Relaxed structures from a DFT study of these cases:
- bulk wurtzite Al0.67Sc0.33N; ordered alloy with zigzag chains of the rarer cation, stress-free
- bulk bcc W; stress-free
- a shorted capacitor of wurtzite Al0.67Sc0.33N (0001) between W(110) electrodes; 8 cation planes thick, ordered alloy with zigzag chains of the rarer cation, bcc W strained to fit the film, abrupt single-domain model

They can include metastable forms, forms that only their symmetry keeps from distorting, and reference structures, such as a clean host or a free molecule. Many lattices were held, and may come from another functional. Learned potentials proposed many of the starting structures, and made any amorphous part.

A periodic stack of film and electrode (48 Al, 72 N, 24 Sc and 60 W atoms), relaxed in r2SCAN+rVV10 with its third lattice vector free:
204
Lattice="5.6364 0 0 -2.8182 14.7152 0 -1.7104 -2.887 31.5614" pbc="T T T"
N 2.961 1.854 1.747
N 0.13 3.047 1.779
N 2.856 8.032 1.803
N 2.797 11.497 1.827
N -0.045 12.903 1.812
N 0.098 6.693 1.871
N 5.43 -0.054 1.977
N -0.192 9.817 2.044
N 2.647 4.916 2.081
Sc 1.896 0.032 2.25
Sc -0.874 4.879 2.285
Al 4.695 1.647 2.418
Al 1.878 3.221 2.442
Al -0.987 8.124 2.427
Al 1.766 12.994 2.393
Al 1.851 6.587 2.48
Sc 1.863 9.758 2.461
Al -1.052 11.469 2.46
N 4.586 1.758 4.289
N 1.769 3.092 4.303
N 1.765 6.687 4.342
N -1.079 8.015 4.31
N -1.109 11.58 4.327
N 1.718 12.901 4.277
N 1.986 -0.006 4.429
N -0.806 4.882 4.474
N 1.96 9.786 4.575
Sc -0.098 -0.037 4.796
Sc 2.74 4.887 4.799
Al 2.804 1.649 4.907
Al -0.011 3.202 4.911
Al -0.024 6.568 4.915
Sc -0.144 9.801 4.87
Al 2.759 11.487 4.94
Al -0.051 13.032 4.898
Al 2.798 8.107 4.965
N 2.869 1.755 6.783
N 0.052 3.103 6.787
N 0.049 6.675 6.798
N 2.874 8.011 6.828
N 2.85 11.592 6.808
N 0.034 12.933 6.783
N -0.186 -0.019 6.956
N 2.642 4.886 6.969
N -0.202 9.804 7.005
Sc 1.891 -0.01 7.334
Sc -0.91 4.887 7.317
Sc 1.898 9.798 7.314
Al 4.647 1.658 7.391
Al 1.833 3.207 7.39
Al 1.83 6.562 7.408
Al -0.988 8.111 7.428
Al -1.006 11.493 7.411
Al 1.81 13.033 7.408
N 4.565 1.762 9.271
N 1.75 3.108 9.269
N 1.756 6.669 9.289
N -1.061 8.018 9.298
N -1.075 11.59 9.285
N 1.74 12.929 9.288
N 1.97 -0.011 9.483
N -0.833 4.891 9.473
N 1.984 9.801 9.46
Sc -0.117 -0.011 9.834
Sc 2.712 4.886 9.811
Sc -0.102 9.807 9.807
Al 2.788 1.67 9.889
Al -0.028 3.204 9.883
Al -0.024 6.574 9.897
Al 2.791 8.124 9.894
Al -2.852 11.479 9.895
Al -0.036 13.024 9.904
N 2.862 1.772 11.761
N 0.045 3.104 11.758
N 0.052 6.681 11.772
N 2.871 8.032 11.772
N -2.771 11.573 11.774
N 0.043 12.918 11.779
N -0.196 -0.01 11.991
N 2.633 4.887 11.969
N -0.173 9.806 11.954
Sc 1.909 -0.011 12.3
Sc -0.903 4.893 12.283
Sc 1.902 9.802 12.334
Al -1.009 1.683 12.391
Al 1.815 3.201 12.381
Al 1.834 6.584 12.369
Al -0.984 8.132 12.38
Al -0.994 11.473 12.394
Al 1.82 13.008 12.389
N 1.768 6.686 14.236
N -1.108 1.798 14.269
N 1.72 3.093 14.257
N -1.053 8.04 14.257
N -1.067 11.566 14.276
N 1.748 12.899 14.262
N 1.99 -0.021 14.445
N -0.819 4.903 14.432
N 1.984 9.807 14.508
Sc -0.123 -0.004 14.727
Sc 2.715 4.883 14.725
Al -0.007 6.585 14.842
Al 2.757 1.667 14.898
Al -0.046 3.216 14.884
Al 2.804 8.111 14.879
Sc -0.103 9.802 14.853
Al -2.835 11.492 14.913
Al -0.025 13.016 14.88
N 0.098 6.686 16.709
N 2.905 7.986 16.745
N -0.262 0.004 16.81
N 2.793 1.777 16.795
N 0.011 3.112 16.787
N 2.645 4.872 16.837
N -2.735 11.621 16.81
N 0.055 12.907 16.754
N -0.177 9.797 17.036
Sc 1.826 -0.042 17.324
Sc -0.92 4.935 17.266
Sc 1.949 9.779 17.337
Al -1.051 1.637 17.356
Al 1.795 3.275 17.396
Al 1.879 6.515 17.363
Al -0.952 8.095 17.392
Al -0.953 11.485 17.439
Al 1.826 13.075 17.379
W -0.333 9.754 19.753
W -1.189 -0.019 19.889
W -2.229 12.233 19.936
W 0.587 12.288 19.948
W 2.583 2.342 19.964
W -0.251 2.46 19.962
W -2.258 4.911 19.967
W 0.637 4.927 20.034
W -1.295 7.327 20.017
W 1.519 7.377 20.007
W 1.587 -0.055 20.11
W -3.14 9.767 20.101
W -0.337 -1.256 22.179
W 2.519 -1.265 22.183
W 0.623 1.204 22.197
W 3.467 1.208 22.196
W -1.248 3.646 22.177
W 1.575 3.649 22.19
W -0.324 6.099 22.196
W 2.504 6.088 22.209
W -2.197 8.559 22.199
W 0.599 8.561 22.194
W -1.25 11.011 22.167
W 1.525 11.009 22.162
W -1.254 -0.034 24.444
W 1.551 -0.028 24.434
W 2.514 2.418 24.431
W -2.188 4.869 24.433
W 0.635 4.861 24.435
W -1.25 7.321 24.43
W 1.563 7.324 24.439
W -3.14 9.776 24.421
W -0.324 9.778 24.42
W -2.201 12.224 24.408
W 0.621 12.23 24.428
W -0.314 2.425 24.456
W 2.454 -1.252 26.641
W -1.28 11.007 26.631
W 1.548 10.997 26.637
W -0.34 -1.256 26.703
W 0.624 1.192 26.7
W 3.426 1.186 26.708
W -1.253 3.631 26.685
W 1.587 3.647 26.692
W -0.306 6.093 26.659
W 2.525 6.1 26.685
W -2.165 8.56 26.658
W 0.666 8.553 26.667
W 3.28 -2.363 28.754
W 0.609 4.838 28.796
W -1.048 7.289 28.782
W -3.072 9.691 28.833
W -1.237 -0.058 28.899
W 2.595 2.349 28.936
W -0.332 2.488 28.871
W 1.606 7.329 28.947
W 0.474 -2.634 28.991
W 1.441 -0.071 28.997
W -2.314 4.914 29.006
W -0.271 9.875 28.957
N 2.924 -1.003 30.561
N 0.054 0.241 30.745
N 0.06 3.787 30.769
N 0.251 6.874 30.848
N -2.993 8.746 30.797
N -2.702 5.127 31.05
N -0.101 9.936 31.006
N 0.312 -2.824 31.213
N -2.555 2.04 31.344
Sc 1.016 11.725 31.324
Sc -1.863 6.974 31.426
Al 1.121 -1.186 31.469
Al -1.712 0.386 31.5
Sc 1.036 2.031 31.456
Al 1.104 5.232 31.496
Al 0.943 8.531 31.521
Al -1.858 10.146 31.487
Al -1.688 3.672 31.558
